Relaxed structures from a DFT study of CN adsorbed on Si-terminated Mo3Si(110)

They can include metastable forms and reference structures, such as a clean host or a free molecule. Learned potentials proposed many of the starting structures, and made any amorphous part.

A slab (CMo48NSi24), relaxed in rev-vdW-DF2 with the first 32 atoms held:
74
Lattice="11.9807 0 0 -3.9936 11.2955 0 0 0 22.5" pbc="T T F"
Si 5.99 0 6
Si 9.984 1.412 6
Si 1.997 2.824 6
Si 5.99 4.236 6
Si -1.997 5.648 6
Si 1.997 7.06 6
Si 5.99 8.472 6
Si -1.997 9.884 6
Mo 0.499 0.706 6.865
Mo 3.494 0.706 6.865
Mo -0.499 3.53 6.865
Mo 8.486 3.53 6.865
Mo 4.493 6.354 6.865
Mo 7.488 6.354 6.865
Mo 0.499 9.178 6.865
Mo 3.494 9.178 6.865
Mo 7.987 0.706 7.729
Mo 5.99 2.118 7.729
Mo 3.994 3.53 7.729
Mo 1.997 4.942 7.729
Mo 0 6.354 7.729
Mo -1.997 7.766 7.729
Mo 7.987 9.178 7.729
Mo 5.99 10.589 7.729
Mo 1.498 2.118 8.594
Mo 10.483 2.118 8.594
Mo 6.489 4.942 8.594
Mo 9.485 4.942 8.594
Mo 2.496 7.766 8.594
Mo 5.491 7.766 8.594
Mo -1.498 10.589 8.594
Mo 1.498 10.589 8.594
Si 0.013 0.012 9.439
Si 3.984 1.398 9.437
Si 7.996 2.837 9.438
Si -0.012 4.228 9.441
Si 4.004 5.66 9.438
Si 7.986 7.058 9.436
Si 0.008 8.487 9.439
Si 3.99 9.869 9.441
Mo 9.427 0.618 10.315
Mo 6.551 0.791 10.316
Mo 5.431 3.445 10.317
Mo 2.556 3.616 10.316
Mo 1.435 6.27 10.315
Mo -1.464 6.451 10.317
Mo -2.555 9.093 10.312
Mo 6.57 9.242 10.316
Mo 2.004 0.71 11.162
Mo 0.005 2.124 11.161
Mo 9.982 3.53 11.159
Mo 7.989 4.946 11.165
Mo 5.994 6.356 11.164
Mo 3.994 7.764 11.159
Mo 2.001 9.184 11.161
Mo 0.002 10.597 11.162
Mo 4.449 2.056 12.107
Mo 7.532 2.18 12.105
Mo 0.456 4.886 12.111
Mo 3.538 5.005 12.105
Mo -0.448 7.844 12.083
Mo 4.455 10.53 12.111
Mo 7.545 10.665 12.082
Mo 8.365 7.595 12.246
Si 6.037 0.065 12.689
Si 9.943 1.349 12.684
Si 2.042 2.89 12.689
Si 5.947 4.175 12.688
Si -1.932 5.703 12.692
Si 1.951 7.001 12.684
Si 6.021 8.552 12.692
Si -2.06 9.794 12.677
C 8.291 7.494 14.349
N 8.209 7.378 15.514

A slab (CMo48NSi24), relaxed in rev-vdW-DF2 with the first 32 atoms held:
74
Lattice="11.9807 0 0 -3.9936 11.2955 0 0 0 22.5" pbc="T T F"
Si 5.99 0 6
Si 9.984 1.412 6
Si 1.997 2.824 6
Si 5.99 4.236 6
Si -1.997 5.648 6
Si 1.997 7.06 6
Si 5.99 8.472 6
Si -1.997 9.884 6
Mo 0.499 0.706 6.865
Mo 3.494 0.706 6.865
Mo -0.499 3.53 6.865
Mo 8.486 3.53 6.865
Mo 4.493 6.354 6.865
Mo 7.488 6.354 6.865
Mo 0.499 9.178 6.865
Mo 3.494 9.178 6.865
Mo 7.987 0.706 7.729
Mo 5.99 2.118 7.729
Mo 3.994 3.53 7.729
Mo 1.997 4.942 7.729
Mo 0 6.354 7.729
Mo -1.997 7.766 7.729
Mo 7.987 9.178 7.729
Mo 5.99 10.589 7.729
Mo 1.498 2.118 8.594
Mo 10.483 2.118 8.594
Mo 6.489 4.942 8.594
Mo 9.485 4.942 8.594
Mo 2.496 7.766 8.594
Mo 5.491 7.766 8.594
Mo -1.498 10.589 8.594
Mo 1.498 10.589 8.594
Si 3.982 1.4 9.435
Si 8 2.836 9.447
Si -0.011 4.23 9.431
Si 4.002 5.662 9.434
Si 7.977 7.045 9.441
Si 0.006 8.482 9.439
Si 3.989 9.875 9.439
Si -3.994 11.294 9.452
Mo 9.445 0.623 10.336
Mo 6.544 0.794 10.309
Mo 5.427 3.447 10.315
Mo 2.557 3.617 10.315
Mo 1.435 6.268 10.319
Mo -1.44 6.434 10.318
Mo -2.567 9.101 10.319
Mo 6.557 9.251 10.318
Mo 0.014 2.138 11.126
Mo 1.993 0.708 11.153
Mo 9.991 3.539 11.172
Mo 7.982 4.935 11.165
Mo 5.983 6.349 11.16
Mo 3.99 7.751 11.155
Mo 1.989 9.171 11.156
Mo -0.001 10.589 11.159
Mo 4.42 10.478 12.033
Mo 4.449 2.055 12.101
Mo 7.514 2.17 12.115
Mo 0.456 4.878 12.111
Mo 3.538 5.003 12.107
Mo 8.426 7.695 12.099
Mo -0.457 7.825 12.112
Mo 7.613 10.728 12.168
Si 6.036 0.057 12.682
Si 9.902 1.438 12.741
Si 2.037 2.881 12.683
Si 5.941 4.17 12.69
Si -1.957 5.723 12.689
Si 1.95 6.992 12.689
Si 6.041 8.548 12.692
Si -2.028 9.803 12.692
C 10.938 0.679 14.086
N 7.728 11.178 14.516

A slab (CMo48NSi24), relaxed in rev-vdW-DF2 with the first 32 atoms held:
74
Lattice="11.9807 0 0 -3.9936 11.2955 0 0 0 22.5" pbc="T T F"
Si 5.99 0 6
Si 9.984 1.412 6
Si 1.997 2.824 6
Si 5.99 4.236 6
Si -1.997 5.648 6
Si 1.997 7.06 6
Si 5.99 8.472 6
Si -1.997 9.884 6
Mo 0.499 0.706 6.865
Mo 3.494 0.706 6.865
Mo -0.499 3.53 6.865
Mo 8.486 3.53 6.865
Mo 4.493 6.354 6.865
Mo 7.488 6.354 6.865
Mo 0.499 9.178 6.865
Mo 3.494 9.178 6.865
Mo 7.987 0.706 7.729
Mo 5.99 2.118 7.729
Mo 3.994 3.53 7.729
Mo 1.997 4.942 7.729
Mo 0 6.354 7.729
Mo -1.997 7.766 7.729
Mo 7.987 9.178 7.729
Mo 5.99 10.589 7.729
Mo 1.498 2.118 8.594
Mo 10.483 2.118 8.594
Mo 6.489 4.942 8.594
Mo 9.485 4.942 8.594
Mo 2.496 7.766 8.594
Mo 5.491 7.766 8.594
Mo -1.498 10.589 8.594
Mo 1.498 10.589 8.594
Si 0.005 0 9.415
Si 3.979 1.403 9.444
Si 7.99 2.834 9.436
Si 0.005 4.223 9.439
Si 4.003 5.657 9.431
Si 7.976 7.058 9.425
Si 0.02 8.486 9.443
Si 3.975 9.872 9.442
Mo 9.411 0.615 10.313
Mo 6.512 0.81 10.32
Mo 5.399 3.456 10.315
Mo 2.579 3.616 10.346
Mo 1.478 6.254 10.326
Mo -1.421 6.442 10.306
Mo -2.552 9.089 10.317
Mo 6.546 9.261 10.316
Mo 1.986 0.682 11.147
Mo -0.033 2.079 11.12
Mo 8.023 4.97 11.119
Mo 9.99 3.524 11.151
Mo 5.986 6.353 11.16
Mo 3.987 7.767 11.175
Mo 1.999 9.191 11.167
Mo -0.004 10.594 11.185
Mo 7.553 2.186 12.095
Mo 0.456 4.848 12.097
Mo 8.442 7.693 12.094
Mo -0.451 7.815 12.113
Mo 4.427 10.524 12.106
Mo 7.526 10.643 12.111
Mo 3.641 5.088 12.225
Mo 4.38 2.113 12.284
Si 1.905 2.812 12.648
Si 6.09 4.175 12.619
Si 6.018 0.1 12.711
Si 9.938 1.335 12.687
Si -1.939 5.71 12.68
Si 1.936 6.999 12.704
Si 6.035 8.539 12.687
Si -2.046 9.812 12.692
C 3.955 3.406 13.853
N 3.645 4.458 14.389

A slab (CMo48NSi24), relaxed in rev-vdW-DF2 with the first 32 atoms held:
74
Lattice="11.9807 0 0 -3.9936 11.2955 0 0 0 22.5" pbc="T T F"
Si 5.99 0 6
Si 9.984 1.412 6
Si 1.997 2.824 6
Si 5.99 4.236 6
Si -1.997 5.648 6
Si 1.997 7.06 6
Si 5.99 8.472 6
Si -1.997 9.884 6
Mo 0.499 0.706 6.865
Mo 3.494 0.706 6.865
Mo -0.499 3.53 6.865
Mo 8.486 3.53 6.865
Mo 4.493 6.354 6.865
Mo 7.488 6.354 6.865
Mo 0.499 9.178 6.865
Mo 3.494 9.178 6.865
Mo 7.987 0.706 7.729
Mo 5.99 2.118 7.729
Mo 3.994 3.53 7.729
Mo 1.997 4.942 7.729
Mo 0 6.354 7.729
Mo -1.997 7.766 7.729
Mo 7.987 9.178 7.729
Mo 5.99 10.589 7.729
Mo 1.498 2.118 8.594
Mo 10.483 2.118 8.594
Mo 6.489 4.942 8.594
Mo 9.485 4.942 8.594
Mo 2.496 7.766 8.594
Mo 5.491 7.766 8.594
Mo -1.498 10.589 8.594
Mo 1.498 10.589 8.594
Si 3.987 1.393 9.437
Si 7.995 2.831 9.44
Si -0.005 4.228 9.422
Si 3.994 5.647 9.419
Si 7.969 7.049 9.442
Si 0.005 8.488 9.441
Si 3.989 9.872 9.447
Si 7.986 11.294 9.424
Mo 9.44 0.625 10.313
Mo 6.57 0.771 10.323
Mo 5.429 3.435 10.316
Mo 2.557 3.614 10.321
Mo 1.433 6.266 10.317
Mo -1.439 6.442 10.314
Mo -2.572 9.113 10.318
Mo 6.525 9.258 10.377
Mo 0.013 2.131 11.145
Mo 10 3.548 11.146
Mo 5.963 6.295 11.149
Mo 3.972 7.728 11.133
Mo 2.008 0.71 11.167
Mo 7.989 4.93 11.158
Mo 1.993 9.168 11.169
Mo 0.002 10.589 11.167
Mo 4.452 2.035 12.106
Mo 7.544 2.175 12.116
Mo 0.456 4.88 12.11
Mo 3.538 4.993 12.11
Mo 8.426 7.679 12.081
Mo -0.467 7.831 12.109
Mo 4.449 10.466 12.139
Mo 7.552 10.751 12.188
Si 6.053 0.051 12.702
Si 9.919 1.416 12.676
Si 2.045 2.882 12.691
Si 5.944 4.135 12.693
Si -1.952 5.714 12.687
Si 1.946 6.988 12.69
Si 5.996 8.334 12.714
Si -2.049 9.812 12.701
C 6.3 10.311 13.666
N 5.337 9.566 14.039

A slab (CMo48NSi24), relaxed in rev-vdW-DF2 with the first 32 atoms held:
74
Lattice="11.9807 0 0 -3.9936 11.2955 0 0 0 22.5" pbc="T T F"
Si 5.99 0 6
Si 9.984 1.412 6
Si 1.997 2.824 6
Si 5.99 4.236 6
Si -1.997 5.648 6
Si 1.997 7.06 6
Si 5.99 8.472 6
Si -1.997 9.884 6
Mo 0.499 0.706 6.865
Mo 3.494 0.706 6.865
Mo -0.499 3.53 6.865
Mo 8.486 3.53 6.865
Mo 4.493 6.354 6.865
Mo 7.488 6.354 6.865
Mo 0.499 9.178 6.865
Mo 3.494 9.178 6.865
Mo 7.987 0.706 7.729
Mo 5.99 2.118 7.729
Mo 3.994 3.53 7.729
Mo 1.997 4.942 7.729
Mo 0 6.354 7.729
Mo -1.997 7.766 7.729
Mo 7.987 9.178 7.729
Mo 5.99 10.589 7.729
Mo 1.498 2.118 8.594
Mo 10.483 2.118 8.594
Mo 6.489 4.942 8.594
Mo 9.485 4.942 8.594
Mo 2.496 7.766 8.594
Mo 5.491 7.766 8.594
Mo -1.498 10.589 8.594
Mo 1.498 10.589 8.594
Si 0.011 0.017 9.443
Si 3.986 1.404 9.436
Si 7.993 2.832 9.438
Si -0.013 4.22 9.441
Si 4.006 5.657 9.435
Si 7.983 7.053 9.424
Si 0.001 8.479 9.423
Si 3.986 9.87 9.437
Mo 9.422 0.64 10.309
Mo 6.541 0.777 10.324
Mo 5.442 3.448 10.332
Mo 2.552 3.602 10.308
Mo 1.433 6.271 10.313
Mo -1.442 6.437 10.322
Mo -2.555 9.096 10.32
Mo 6.555 9.263 10.316
Mo 2.009 0.719 11.176
Mo -0.003 2.118 11.167
Mo 9.98 3.527 11.178
Mo 7.988 4.953 11.155
Mo 6.007 6.38 11.16
Mo 3.994 7.763 11.156
Mo 1.979 9.149 11.156
Mo -0.002 10.575 11.152
Mo 4.469 2.03 12.139
Mo 7.506 2.196 12.135
Mo 0.455 4.88 12.108
Mo 3.531 5.027 12.076
Mo 8.447 7.71 12.112
Mo -0.461 7.829 12.106
Mo 4.456 10.495 12.069
Mo 7.528 10.662 12.105
Si 9.914 1.344 12.697
Si 2.045 2.9 12.693
Si 5.914 4.278 12.712
Si -1.959 5.709 12.695
Si 1.937 6.986 12.69
Si 6.049 8.547 12.693
Si -2.046 9.826 12.691
Si 2.047 11.214 12.742
C 6.137 1.502 13.672
N 5.797 2.753 13.81
